Relaxed point defects in Bi2TeO6 (P212121)

Each is one defect in a periodic cell, named by the atoms that it adds and removes. Nearby atoms may have rearranged, and its site needn't be the most stable one. Unless it was free, the lattice is the bulk crystal's, which may come from another functional.

One O vacancy (Bi16O47Te8, charge +2), loosely relaxed in r2SCAN:
71
Lattice="8.9925 -5.6784 0 8.9925 5.6784 0 0 0 10.6604" pbc="T T T"
O 11.143 2.86 0.111
O 11.297 -2.718 0.182
O 5.503 3.367 0.469
O 5.444 -2.288 0.606
Bi 4.044 1.57 0.848
O 8.178 3.273 0.806
O 8.129 -2.408 0.893
Bi 12.889 1.559 0.98
Te 15.747 -1.245 1.433
Te 6.739 -1.204 1.483
Bi 10.058 4.254 1.639
Bi 10.028 -1.399 1.664
O 8.253 -0.064 1.977
O 17.186 -0.162 2.118
O 2.317 0.827 2.108
O 11.28 0.508 2.174
O 14.399 -0.126 2.324
O 5.466 -0.078 2.421
O 12.769 -2.942 2.893
O 12.438 2.671 2.902
O 6.647 3.431 3.067
O 6.727 -2.159 3.178
O 9.683 2.605 3.204
Bi 7.979 -4.214 3.68
Bi 7.851 1.403 3.731
Te 11.16 1.534 3.842
Te 2.534 1.599 3.833
O 9.951 -5.01 4.331
Bi 14.027 -1.243 4.253
Bi 5.103 -1.356 4.41
O 9.774 0.359 4.484
O 12.498 0.513 4.729
O 3.662 0.505 4.797
O 15.836 0.199 5.032
O 11.247 -2.726 5.109
O 6.737 -0.046 5.355
O 11.201 2.714 5.409
O 8.072 -3.335 5.878
O 8.03 2.209 5.963
O 5.361 -3.229 6.127
O 5.333 2.397 6.228
Bi 9.528 3.991 6.394
Bi 9.367 -1.395 6.51
Te 15.75 1.255 6.722
Te 6.691 1.2 6.871
Bi 12.442 1.38 6.918
Bi 3.391 1.437 7.004
O 14.298 0.072 7.166
O 5.153 0.199 7.516
O 2.174 -0.636 7.561
O 11.073 -0.541 7.647
O 17.037 0.083 7.641
O 7.969 0.01 7.796
O 9.918 2.928 8.288
O 6.796 -3.52 8.418
O 9.916 -2.672 8.371
O 6.846 2.192 8.521
O 12.717 -2.725 8.648
O 12.702 2.94 8.637
Bi 14.585 -1.419 8.966
Bi 5.539 -1.478 9.065
Te 11.244 4.058 9.219
Te 11.273 -1.578 9.266
Bi 8.432 -4.465 9.609
O 12.692 -0.399 9.78
Bi 8.383 1.305 9.823
O 3.638 -0.466 9.887
O 0.942 -0.562 10.114
O 10.018 -0.542 10.32
O 15.736 -0.064 10.537
O 6.666 -0.019 10.578

One O vacancy (Bi16O47Te8, charge +1, atomic moments summing to 0.8 μB), loosely relaxed in r2SCAN:
71
Lattice="8.9925 -5.6784 0 8.9925 5.6784 0 0 0 10.6604" pbc="T T T"
O 11.157 2.857 0.095
O 11.3 -2.738 0.185
O 5.501 3.377 0.471
O 5.444 -2.289 0.597
O 8.169 3.283 0.791
O 8.14 -2.441 0.903
Bi 4.048 1.556 0.948
Bi 12.906 1.547 0.965
Te 15.75 -1.24 1.426
Te 6.75 -1.235 1.489
Bi 10.076 4.263 1.624
Bi 10.047 -1.419 1.676
O 8.252 -0.118 2.027
O 17.186 -0.158 2.124
O 11.289 0.519 2.163
O 2.405 0.668 2.157
O 14.384 -0.138 2.309
O 5.482 -0.067 2.415
O 12.723 -2.893 2.911
O 12.443 2.688 2.878
O 6.641 3.432 3.061
O 6.661 -2.195 3.172
O 9.694 2.621 3.199
Bi 8.018 -4.247 3.725
Bi 7.865 1.407 3.726
Te 11.33 -4.014 3.843
Te 11.175 1.554 3.824
Bi 13.974 -1.298 4.209
Bi 5.063 -1.267 4.373
O 9.795 0.376 4.472
O 0.902 0.458 4.479
O 12.504 0.522 4.708
O 3.595 0.627 4.764
O 15.814 0.216 5.045
O 6.735 -0.018 5.308
O 11.25 -2.749 5.381
O 11.22 2.747 5.381
O 8.076 -3.326 5.897
O 8.023 2.223 5.937
O 5.356 -3.211 6.14
O 5.336 2.406 6.226
Bi 9.54 4.046 6.343
Bi 9.472 -1.458 6.479
Te 15.74 1.268 6.727
Te 6.698 1.203 6.851
Bi 12.442 1.401 6.898
Bi 3.388 1.45 6.96
O 14.289 0.097 7.2
O 2.166 -0.662 7.528
O 5.188 0.162 7.457
O 17.038 0.094 7.636
O 11.075 -0.511 7.689
O 7.988 0.047 7.785
O 9.915 2.917 8.272
O 6.809 -3.507 8.424
O 9.937 -2.676 8.375
O 6.827 2.195 8.509
O 12.721 -2.672 8.613
O 12.709 2.933 8.616
Bi 14.584 -1.419 8.969
Bi 5.54 -1.457 9.054
Te 11.237 4.04 9.193
Te 11.283 -1.573 9.285
Bi 8.44 -4.456 9.609
O 12.697 -0.393 9.824
Bi 8.403 1.298 9.755
O 3.63 -0.473 9.851
O 0.944 -0.567 10.089
O 10.016 -0.551 10.324
O 15.74 -0.043 10.541
O 6.699 -0.046 10.586

One Bi vacancy (Bi15O48Te8, charge -3), loosely relaxed in r2SCAN:
71
Lattice="8.9925 -5.6784 0 8.9925 5.6784 0 0 0 10.6604" pbc="T T T"
O 11.285 -2.819 0.102
O 6.414 0.026 0.111
O 11.349 2.999 0.073
O 5.397 -2.363 0.547
O 14.449 -2.221 0.652
O 8.057 -2.346 0.753
Bi 4.039 1.551 0.983
Bi 12.971 1.566 0.988
O 8.122 3.371 0.986
Bi 9.963 -1.327 1.518
Te 6.633 -1.238 1.487
Te 15.74 -1.119 1.529
Bi 10.059 4.294 1.567
O 17.234 0.016 2.051
O 8.119 -0.232 2.203
O 2.364 0.654 2.157
O 11.295 0.666 2.22
O 14.431 -0.003 2.427
O 5.288 -0.171 2.474
O 12.618 -2.953 2.948
O 12.577 2.727 2.963
O 6.555 -2.294 3.096
O 9.745 -3.008 3.18
O 6.667 3.6 3.218
O 9.823 2.8 3.329
Bi 7.946 1.497 3.662
Bi 7.932 -4.23 3.783
Te 11.237 -4.051 3.818
Te 11.255 1.632 3.885
Bi 14.009 -1.352 4.436
Bi 5.016 -1.244 4.394
O 0.862 0.448 4.473
O 9.824 0.498 4.481
O 3.493 0.498 4.729
O 12.503 0.543 4.82
O 6.732 0.105 5.032
O 11.319 -2.867 5.33
O 15.802 -0.039 5.321
O 11.334 2.807 5.466
O 8.084 2.21 5.893
O 8.069 -3.448 6.016
O 5.36 2.367 5.975
O 5.371 -3.383 6.186
Bi 9.602 4.042 6.354
Bi 9.422 -1.517 6.463
Te 6.734 1.137 6.734
Te 15.732 1.152 6.867
Bi 3.427 1.435 6.879
Bi 12.429 1.403 7.037
O 5.172 0.01 7.139
O 11.174 -0.645 7.535
O 2.15 -0.5 7.51
O 7.839 -0.263 7.456
O 14.26 0.046 7.456
O 17.021 0.039 7.82
O 10.162 2.952 8.175
O 9.969 -2.749 8.294
O 6.641 2.035 8.349
O 6.815 -3.493 8.507
O 12.858 3.122 8.523
O 12.779 -2.697 8.588
Bi 5.715 -1.245 9.031
Bi 14.673 -1.602 9.052
Te 11.342 4.136 9.147
Te 11.304 -1.595 9.22
Bi 8.422 -4.396 9.719
O 12.729 -0.448 9.805
O 3.69 -0.304 9.757
O 0.976 -0.555 10.05
O 10.018 -0.565 10.098
O 15.701 0.006 10.588

One Bi vacancy (Bi15O48Te8, charge -2, atomic moments summing to 0.9 μB), loosely relaxed in r2SCAN:
71
Lattice="8.9925 -5.6784 0 8.9925 5.6784 0 0 0 10.6604" pbc="T T T"
O 11.263 -2.845 0.091
O 6.407 0.013 0.101
O 11.327 2.997 0.099
O 5.387 -2.361 0.568
O 5.47 3.421 0.587
O 8.05 -2.34 0.749
Bi 4.029 1.502 0.985
Bi 12.962 1.581 1.017
O 8.135 3.342 0.976
Bi 9.971 -1.331 1.513
Te 6.635 -1.24 1.494
Te 15.745 -1.15 1.486
Bi 10.045 4.282 1.569
O 17.201 0.03 1.978
O 8.12 -0.22 2.187
O 2.369 0.633 2.167
O 11.315 0.624 2.254
O 14.425 -0.026 2.363
O 5.293 -0.16 2.476
O 12.608 -2.957 2.948
O 12.577 2.708 2.987
O 6.563 -2.274 3.118
O 9.737 -3.012 3.171
O 6.657 3.588 3.18
O 9.831 2.762 3.317
Bi 7.941 1.499 3.651
Bi 7.928 -4.239 3.751
Te 11.228 -4.048 3.812
Te 11.247 1.599 3.905
Bi 14.005 -1.331 4.403
Bi 5.004 -1.248 4.382
O 0.854 0.44 4.452
O 9.806 0.474 4.51
O 3.496 0.518 4.753
O 12.499 0.52 4.846
O 6.698 0.137 5.067
O 11.28 -2.868 5.336
O 15.795 -0.032 5.31
O 11.325 2.776 5.488
O 8.06 2.266 5.878
O 8.049 -3.416 5.969
O 5.35 2.433 6.049
O 14.346 2.279 6.199
Bi 9.423 -1.497 6.441
Bi 9.6 4.058 6.367
Te 6.726 1.209 6.732
Te 15.755 1.162 6.851
Bi 3.385 1.432 6.881
Bi 12.427 1.4 7.048
O 5.192 0.115 7.246
O 11.194 -0.693 7.527
O 2.183 -0.509 7.52
O 7.865 -0.133 7.484
O 14.301 0.039 7.497
O 17.081 0.068 7.777
O 10.149 2.963 8.181
O 9.946 -2.761 8.294
O 6.763 2.14 8.399
O 6.85 -3.482 8.483
O 12.843 3.104 8.549
O 12.788 -2.742 8.597
Bi 14.626 -1.575 9.066
Bi 5.693 -1.271 9.056
Te 11.295 -1.633 9.22
Te 11.331 4.123 9.166
Bi 8.466 -4.391 9.68
O 12.751 -0.492 9.785
O 3.692 -0.329 9.79
O 10.049 -0.551 10.09
O 0.986 -0.54 10.059
O 15.706 -0.078 10.487

One Te vacancy (Bi16O48Te7, charge -6), loosely relaxed in r2SCAN:
71
Lattice="8.9925 -5.6784 0 8.9925 5.6784 0 0 0 10.6604" pbc="T T T"
O 11.049 -2.857 0.002
O 11.153 2.783 0.177
O 5.554 -2.478 0.474
O 5.489 3.204 0.473
O 8.256 -2.607 0.877
O 8.167 3.218 0.912
Bi 12.96 1.428 0.956
Te 6.846 -1.442 1.444
Te 15.649 -1.335 1.45
Bi 9.951 4.412 1.599
Bi 10.209 -1.562 1.854
O 8.248 -0.28 2.072
Bi 3.531 1.436 2.059
O 10.421 -4.545 2.236
O 11.281 0.666 2.233
O 17.065 -0.35 2.307
O 5.552 -0.303 2.328
O 14.289 -0.19 2.279
O 12.369 -2.271 2.804
O 12.58 2.783 2.851
O 6.39 3.251 3.035
O 6.645 -2.467 3.063
O 9.778 2.814 3.28
Bi 7.924 1.462 3.648
Bi 8.663 -4.215 3.849
Te 11.28 1.747 3.847
O 9.525 -2.211 3.85
O 3.849 0.677 4.127
Bi 13.7 -1.393 4.238
Bi 5.129 -1.317 4.263
O 9.907 0.585 4.544
O 12.591 0.618 4.656
O 6.831 -0.003 5.112
O 1.118 0.443 5.208
O 16.016 0.122 5.318
O 11.417 2.9 5.366
O 11.703 -2.27 5.574
O 7.95 2.241 5.802
Bi 9.727 -1.452 5.946
O 5.307 2.341 5.932
O 8.114 -3.223 5.958
Bi 3.23 1.414 6.147
O 5.425 -3.216 6.231
Bi 9.439 4.428 6.348
Te 6.643 1.191 6.702
Te 15.847 1.293 6.788
Bi 12.487 1.368 6.923
O 5.19 0.069 7.208
O 14.358 0.214 7.447
O 2.16 -0.783 7.602
O 11.085 -0.444 7.694
O 7.955 0.086 7.663
O 17.229 0.2 7.722
O 9.868 -2.742 8.267
O 6.727 2.189 8.34
O 12.617 -2.665 8.439
O 9.942 2.725 8.38
O 6.953 -3.439 8.499
O 12.711 2.752 8.691
Bi 5.506 -1.454 8.994
Bi 14.462 -1.571 9.082
Te 11.188 -1.635 9.196
Te 11.211 3.885 9.243
Bi 8.496 1.151 9.545
Bi 8.721 -4.177 9.632
O 3.614 -0.656 9.885
O 12.607 -0.512 9.97
O 9.893 -0.53 10.103
O 9.907 5.035 10.057
O 6.824 -0.308 10.5
O 15.729 -0.142 10.611

One Te vacancy (Bi16O48Te7, charge -5, atomic moments summing to 0.9 μB), loosely relaxed in r2SCAN:
71
Lattice="8.9925 -5.6784 0 8.9925 5.6784 0 0 0 10.6604" pbc="T T T"
O 11.131 2.811 0.195
O 5.552 -2.478 0.487
O 5.506 3.24 0.495
O 8.266 -2.609 0.849
Bi 12.955 1.449 0.978
O 8.166 3.303 0.967
Te 6.856 -1.456 1.45
Te 15.629 -1.276 1.491
Bi 9.965 4.412 1.608
Bi 10.2 -1.587 1.794
O 8.265 -0.302 2.073
Bi 3.53 1.405 2.146
O 11.268 0.654 2.226
O 10.39 -4.518 2.272
O 14.262 -0.152 2.307
O 5.575 -0.319 2.36
O 17.072 -0.268 2.366
O 12.378 -2.285 2.814
O 12.565 2.773 2.865
O 6.672 -2.506 3.064
O 6.402 3.302 3.066
O 9.761 2.803 3.275
Bi 7.904 1.45 3.643
O 9.5 -2.281 3.823
Te 11.255 1.725 3.84
Bi 8.699 -4.262 3.875
O 3.848 0.645 4.176
Bi 13.679 -1.39 4.257
Bi 5.152 -1.347 4.288
O 9.875 0.562 4.521
O 12.559 0.607 4.669
O 6.832 -0.013 5.13
O 1.102 0.38 5.149
O 16.046 0.222 5.185
O 11.384 2.865 5.382
O 11.679 -2.278 5.558
O 7.935 2.241 5.798
O 8.144 -3.222 5.926
O 5.293 2.337 5.944
Bi 9.723 -1.449 5.984
O 5.442 -3.204 6.219
Bi 3.247 1.434 6.204
Bi 9.469 4.343 6.355
Te 6.64 1.188 6.71
Te 15.868 1.301 6.756
Bi 12.515 1.368 6.915
O 5.181 0.077 7.225
O 14.404 0.161 7.337
O 2.164 -0.782 7.598
O 11.078 -0.436 7.662
O 7.96 0.09 7.674
O 17.23 0.186 7.663
O 9.881 -2.729 8.211
O 6.729 2.192 8.345
O 12.636 -2.657 8.41
O 9.926 2.75 8.383
O 6.958 -3.449 8.467
O 12.699 2.752 8.706
Bi 5.496 -1.456 9.01
Bi 14.478 -1.559 9.102
Te 11.2 -1.631 9.163
Te 11.21 3.899 9.252
Bi 8.739 -4.171 9.599
Bi 8.485 1.142 9.553
O 3.615 -0.645 9.89
O 12.606 -0.515 9.943
O 9.901 -0.535 10.086
O 9.91 5.057 10.066
O 6.822 -0.31 10.512
O 11.018 -2.867 10.613
O 15.722 -0.096 10.647

One interstitial O atom (Bi16O49Te8, charge -2), loosely relaxed in r2SCAN:
73
Lattice="8.9925 -5.6784 0 8.9925 5.6784 0 0 0 10.6604" pbc="T T T"
O 11.183 -2.758 0.163
O 5.546 3.429 0.455
O 5.433 -2.349 0.566
O 8.233 3.137 0.805
O 8.139 -2.411 0.86
Bi 12.817 1.125 1.059
Bi 4.027 1.396 1.064
Te 15.894 -1.245 1.352
Te 6.718 -1.29 1.482
Bi 10.207 4.06 1.574
Bi 10.11 -1.308 1.707
O 17.418 -0.258 1.987
O 12.408 -0.737 2.115
O 10.793 1.31 2.088
O 8.099 -0.195 2.234
O 2.392 0.469 2.222
O 14.827 0.158 2.255
O 5.34 -0.158 2.363
O 6.521 3.471 2.945
O 12.718 -3.233 3.026
O 9.889 -3.064 3.141
O 6.553 -2.307 3.119
O 12.451 2.954 3.083
Bi 7.911 -4.328 3.593
Bi 7.824 1.493 3.75
O 9.595 3.077 3.662
Bi 13.656 -1.187 3.789
Te 11.25 -4.185 3.879
Te 11.092 1.859 3.926
Bi 4.958 -1.417 4.342
O 0.823 0.411 4.51
O 9.776 0.575 4.49
O 12.436 0.701 4.631
O 3.473 0.4 4.856
O 6.803 0.044 5.228
O 15.884 0.113 5.205
O 11.303 -2.932 5.385
O 11.274 2.872 5.582
O 8.086 -3.285 5.829
O 7.993 2.283 5.96
O 5.382 -3.282 6.086
Bi 9.467 4.133 6.243
O 5.335 2.339 6.257
Bi 9.534 -1.568 6.384
Te 15.819 1.265 6.726
Te 6.729 1.152 6.816
Bi 12.502 1.367 6.907
Bi 3.439 1.37 6.96
O 5.262 0.037 7.389
O 14.365 0.207 7.419
O 2.065 -0.587 7.529
O 11.206 -0.664 7.588
O 8.08 0.032 7.708
O 17.139 0.157 7.672
O 9.838 2.943 8.217
O 9.954 -2.729 8.304
O 6.945 -3.406 8.375
O 12.709 3.045 8.393
O 6.818 2.098 8.511
O 12.736 -2.741 8.684
Bi 14.617 -1.507 8.955
Bi 5.558 -1.497 9.101
Te 11.207 4.033 9.118
Te 11.289 -1.619 9.26
Bi 8.542 -4.408 9.619
Bi 8.522 1.306 9.669
O 3.618 -0.495 9.83
O 12.712 -0.4 9.805
O 0.964 -0.584 10.101
O 10.031 -0.488 10.132
O 15.891 -0.134 10.411
O 11.161 2.748 10.526
O 6.716 -0.046 10.616

One interstitial O atom (Bi16O49Te8, charge -1, atomic moments summing to 0.9 μB), loosely relaxed in r2SCAN:
73
Lattice="8.9925 -5.6784 0 8.9925 5.6784 0 0 0 10.6604" pbc="T T T"
O 11.167 -2.746 0.189
O 5.523 3.394 0.451
O 5.518 -2.387 0.558
O 8.218 3.122 0.806
O 8.221 -2.409 0.881
Bi 12.773 1.191 1.022
Bi 4.057 1.361 1.065
Te 15.862 -1.278 1.352
Te 6.766 -1.292 1.48
Bi 10.178 4.081 1.586
Bi 10.127 -1.347 1.684
O 17.367 -0.271 2.003
O 12.348 -0.766 2.077
O 10.783 1.283 2.093
O 8.211 -0.223 2.239
O 14.724 0.094 2.241
O 2.398 0.465 2.227
O 5.402 -0.145 2.351
O 12.727 -3.237 3.014
O 6.505 3.448 2.959
O 9.891 -3.041 3.113
O 6.592 -2.289 3.122
O 12.448 2.947 3.061
Bi 7.903 -4.326 3.599
O 9.592 3.071 3.657
Bi 13.647 -1.217 3.822
Bi 7.841 1.498 3.758
Te 11.261 -4.178 3.875
Te 11.094 1.857 3.927
Bi 4.967 -1.42 4.344
O 0.814 0.441 4.491
O 9.78 0.584 4.515
O 12.439 0.691 4.615
O 3.469 0.394 4.854
O 6.793 0.056 5.227
O 15.854 0.125 5.178
O 11.307 -2.917 5.365
O 11.291 2.884 5.569
O 8.076 -3.285 5.812
O 7.979 2.304 5.933
O 5.37 -3.267 6.08
Bi 9.483 4.131 6.248
O 5.323 2.356 6.262
Bi 9.508 -1.543 6.4
Te 15.805 1.27 6.711
Te 6.724 1.169 6.811
Bi 12.493 1.374 6.904
Bi 3.431 1.379 6.956
O 5.26 0.06 7.402
O 14.357 0.208 7.403
O 2.076 -0.588 7.544
O 11.163 -0.63 7.624
O 17.129 0.152 7.649
O 8.085 0.053 7.698
O 9.856 2.935 8.219
O 9.926 -2.703 8.332
O 6.941 -3.409 8.362
O 12.722 3.035 8.411
O 6.834 2.125 8.5
O 12.709 -2.741 8.699
Bi 14.6 -1.503 8.948
Bi 5.577 -1.494 9.091
Te 11.223 4.031 9.127
Te 11.277 -1.61 9.274
Bi 8.533 -4.442 9.596
Bi 8.543 1.353 9.652
O 12.701 -0.391 9.811
O 3.634 -0.516 9.863
O 0.964 -0.598 10.101
O 10.044 -0.475 10.211
O 15.87 -0.157 10.417
O 11.162 2.744 10.543
O 6.765 -0.06 10.627

One interstitial Bi atom (Bi17O48Te8, charge +5), loosely relaxed in r2SCAN:
73
Lattice="8.9925 -5.6784 0 8.9925 5.6784 0 0 0 10.6604" pbc="T T T"
O 6.314 0.135 0.021
O 11.185 -2.611 0.268
O 5.289 -2.197 0.489
O 5.471 3.3 0.69
O 7.897 -2.131 0.77
Bi 4.061 1.098 0.752
O 8.298 3.12 0.841
Bi 12.904 1.851 0.91
Te 6.476 -1.087 1.499
Te 6.972 4.26 1.511
Bi 12.755 -1.319 1.636
Bi 9.666 -1.247 1.569
Bi 10.205 4.3 1.668
O 17.339 -0.312 2.224
O 7.889 0.151 2.193
O 2.353 0.623 2.17
O 11.231 0.809 2.165
O 5.038 -0.143 2.37
O 14.653 -0.398 2.513
O 12.479 2.888 2.956
O 12.708 -2.993 3.072
O 6.501 -2.116 3.094
O 9.809 -2.963 3.158
O 6.782 3.127 3.205
O 9.682 2.786 3.38
Bi 7.967 -4.205 3.682
Te 11.266 -4.053 3.826
Bi 8.015 1.509 3.827
Te 11.237 1.648 3.875
Bi 4.849 -1.329 4.373
O 0.849 0.472 4.469
O 9.78 0.462 4.47
O 12.48 0.468 4.698
Bi 14.269 -1.352 4.806
O 3.491 0.526 4.804
O 6.714 0.312 5.03
O 16.051 -0.07 5.218
O 11.262 -2.9 5.421
O 11.347 2.794 5.427
O 7.973 2.445 5.792
O 8.073 -3.425 5.91
O 14.379 2.253 6.069
O 5.316 2.515 6.243
Bi 9.525 4.31 6.184
Bi 9.6 -1.665 6.365
Te 15.778 1.144 6.759
Te 6.732 1.306 6.762
Bi 12.457 1.367 6.895
Bi 3.373 1.416 6.98
O 14.306 -0.142 7.082
O 5.299 0.136 7.269
O 2.111 -0.57 7.5
O 11.234 -0.688 7.571
O 8.077 0.219 7.602
O 17.113 0.016 7.696
O 9.944 2.934 8.24
O 9.974 -2.805 8.313
O 6.867 2.32 8.396
O 6.683 -3.708 8.479
O 12.774 3.078 8.478
O 12.731 -2.754 8.76
Bi 5.66 -1.428 8.947
Bi 14.572 -1.469 8.982
Te 11.257 4.083 9.106
Te 11.226 -1.62 9.24
Bi 8.639 1.473 9.475
Bi 8.444 -4.555 9.637
O 3.676 -0.404 9.737
O 9.896 -0.494 10.036
O 12.648 -0.458 9.958
O 1.018 -0.56 10.118
O 15.865 -0.237 10.64
O 11.247 2.876 10.656

One interstitial Bi atom (Bi17O48Te8, charge +3), loosely relaxed in r2SCAN:
73
Lattice="8.9925 -5.6784 0 8.9925 5.6784 0 0 0 10.6604" pbc="T T T"
O 11.227 -2.764 0.134
O 11.135 2.902 0.145
O 5.329 -2.22 0.501
O 7.949 -2.346 0.732
Bi 4.1 1.079 0.713
O 5.522 3.349 0.731
Bi 12.881 1.858 0.964
O 8.255 3.238 1.027
Te 6.596 -1.155 1.426
Bi 9.713 -1.363 1.503
Te 15.916 -1.212 1.548
Bi 12.742 -1.324 1.606
Bi 10.146 4.335 1.767
O 8.043 0.002 1.925
O 17.317 -0.016 2.062
O 2.467 0.716 2.145
O 11.296 0.712 2.219
O 5.219 -0.105 2.31
O 14.485 -0.098 2.283
O 12.506 2.842 2.958
O 6.613 -2.096 3.084
O 9.868 -2.919 3.223
O 12.786 -2.918 3.173
O 6.787 3.622 3.291
O 9.794 2.813 3.43
Bi 7.956 1.525 3.711
Bi 8.028 -4.169 3.751
Te 11.335 -4.028 3.839
Te 11.253 1.624 3.912
Bi 5.018 -1.255 4.405
O 0.926 0.457 4.391
O 9.842 0.47 4.505
Bi 14.272 -1.361 4.812
O 3.565 0.533 4.79
O 12.575 0.535 4.753
O 6.739 0.092 5.203
O 16.008 0.008 5.261
O 11.292 -2.905 5.446
O 11.358 2.77 5.506
O 7.994 2.332 5.893
O 8.13 -3.405 5.985
O 5.432 -3.345 6.216
O 5.33 2.444 6.203
Bi 9.622 -1.611 6.304
Bi 9.57 4.057 6.281
Te 6.725 1.217 6.783
Te 15.828 1.165 6.83
Bi 12.493 1.342 6.937
Bi 3.349 1.362 6.989
O 14.342 -0.091 7.195
O 5.239 0.142 7.377
O 11.264 -0.693 7.537
O 2.171 -0.701 7.552
O 8.029 0.102 7.714
O 17.109 0.021 7.764
O 10.014 -2.825 8.229
O 9.892 2.875 8.3
O 6.829 2.226 8.434
O 6.754 -3.656 8.541
O 12.78 -2.775 8.651
O 12.702 2.931 8.692
Bi 5.612 -1.524 8.919
Bi 14.632 -1.498 8.985
Te 11.261 -1.686 9.177
Te 11.195 4.019 9.201
Bi 8.483 1.28 9.582
Bi 8.482 -4.525 9.7
O 3.639 -0.466 9.821
O 12.664 -0.535 9.931
O 9.915 -0.578 9.986
O 0.972 -0.572 10.139
O 6.454 0.018 10.526
O 15.857 -0.194 10.554

One interstitial Bi atom (Bi17O48Te8, charge +2, atomic moments summing to 0.9 μB), loosely relaxed in r2SCAN:
73
Lattice="8.9925 -5.6784 0 8.9925 5.6784 0 0 0 10.6604" pbc="T T T"
O 11.269 -2.766 0.134
O 11.18 2.907 0.132
O 5.298 -2.205 0.506
O 7.939 -2.353 0.711
Bi 4.097 1.055 0.673
O 5.529 3.378 0.727
Bi 12.886 1.846 0.98
O 8.245 3.244 0.997
Te 6.594 -1.159 1.427
Te 15.931 -1.192 1.535
Bi 9.705 -1.425 1.564
Bi 12.757 -1.314 1.629
Bi 10.169 4.344 1.737
O 8.064 -0.035 1.943
O 17.344 0.006 2.018
O 2.479 0.652 2.041
O 11.249 0.742 2.214
O 5.246 -0.09 2.322
O 14.515 -0.078 2.298
O 12.49 2.857 2.947
O 6.596 -2.134 3.063
O 12.909 -2.796 3.209
O 9.688 -2.894 3.322
O 6.839 3.655 3.295
O 9.77 2.841 3.456
Bi 7.952 1.522 3.702
Bi 7.947 -4.2 3.761
Te 11.31 -4.07 3.875
Te 11.237 1.644 3.907
Bi 5.029 -1.268 4.437
O 0.859 0.361 4.441
O 9.831 0.488 4.512
O 12.561 0.545 4.728
Bi 14.243 -1.435 4.766
O 3.556 0.439 4.873
O 6.76 0.076 5.206
O 15.999 -0.035 5.323
O 11.285 -2.916 5.548
O 11.367 2.81 5.48
O 7.984 2.345 5.86
O 8.11 -3.413 5.978
Bi 9.563 4.155 6.136
O 5.427 -3.35 6.213
O 5.324 2.409 6.185
Bi 9.62 -1.635 6.308
Te 6.749 1.22 6.779
Te 15.818 1.158 6.845
Bi 12.473 1.344 6.926
Bi 3.36 1.334 7.025
O 14.32 -0.04 7.277
O 5.277 0.131 7.383
O 2.122 -0.722 7.515
O 11.229 -0.667 7.553
O 8.057 0.116 7.709
O 17.125 0.034 7.77
O 10.006 -2.816 8.264
O 9.916 2.809 8.321
O 6.852 2.234 8.418
O 6.789 -3.628 8.54
O 12.781 -2.745 8.629
O 12.715 2.937 8.646
Bi 5.627 -1.519 8.923
Bi 14.633 -1.486 8.998
Te 11.266 -1.664 9.188
Te 11.187 3.992 9.163
Bi 8.542 1.306 9.561
Bi 8.504 -4.515 9.696
O 3.63 -0.458 9.745
O 12.683 -0.511 9.896
O 9.935 -0.572 10.028
O 0.973 -0.597 10.116
O 15.85 -0.16 10.549
O 6.456 0.006 10.533

One interstitial Te atom (Bi16O48Te9, charge +6), loosely relaxed in r2SCAN:
73
Lattice="8.9925 -5.6784 0 8.9925 5.6784 0 0 0 10.6604" pbc="T T T"
O 6.356 0.104 0.006
O 11.227 2.908 0.012
O 11.432 -2.577 0.356
O 5.371 -2.258 0.471
Bi 4.115 1.016 0.698
O 5.348 3.294 0.715
O 8.004 -2.107 0.83
O 8.254 3.098 0.828
Bi 12.88 1.835 0.916
Te 12.81 -1.445 1.491
Te 6.527 -1.122 1.486
Te 6.969 4.261 1.51
Bi 9.728 -1.111 1.683
Bi 10.198 4.34 1.667
O 11.158 0.923 2.141
O 17.295 -0.278 2.208
O 7.904 0.172 2.205
O 2.388 0.668 2.158
O 5.069 -0.18 2.336
O 14.515 -0.468 2.408
O 12.718 -2.823 2.92
O 12.475 2.943 2.948
O 6.527 -2.116 3.112
O 9.833 -2.908 3.156
O 6.76 3.155 3.187
O 9.663 2.864 3.409
Bi 7.995 -4.149 3.687
Te 11.282 -3.994 3.793
Bi 8.014 1.556 3.826
Te 11.227 1.705 3.862
Bi 4.858 -1.312 4.339
O 0.9 0.521 4.461
O 9.782 0.504 4.457
O 12.486 0.534 4.676
O 3.602 0.67 4.714
Bi 14.201 -1.283 4.811
O 6.714 0.361 5.018
O 16 -0.005 5.174
O 11.336 -2.814 5.365
O 11.345 2.85 5.42
O 7.992 2.47 5.799
O 8.097 -3.397 5.92
O 5.388 -3.37 6.083
Bi 9.55 4.307 6.173
O 5.35 2.587 6.303
Bi 9.628 -1.629 6.398
Te 15.775 1.179 6.74
Te 6.754 1.322 6.761
Bi 3.402 1.436 6.936
Bi 12.447 1.419 6.88
O 14.282 -0.114 7.042
O 5.313 0.167 7.263
O 2.14 -0.575 7.493
O 11.261 -0.644 7.612
O 8.11 0.219 7.58
O 17.071 0.016 7.689
O 9.943 2.936 8.226
O 10.014 -2.788 8.371
O 6.908 2.301 8.419
O 6.67 -3.704 8.474
O 12.769 3.047 8.51
O 12.758 -2.744 8.718
Bi 5.673 -1.463 8.926
Bi 14.628 -1.475 8.851
Te 11.251 4.08 9.101
Te 11.284 -1.609 9.251
Bi 8.673 1.454 9.469
Bi 8.413 -4.572 9.637
O 3.69 -0.437 9.728
O 12.744 -0.495 10.007
O 1.019 -0.541 10.104
O 9.99 -0.51 10.109
O 15.835 -0.297 10.609
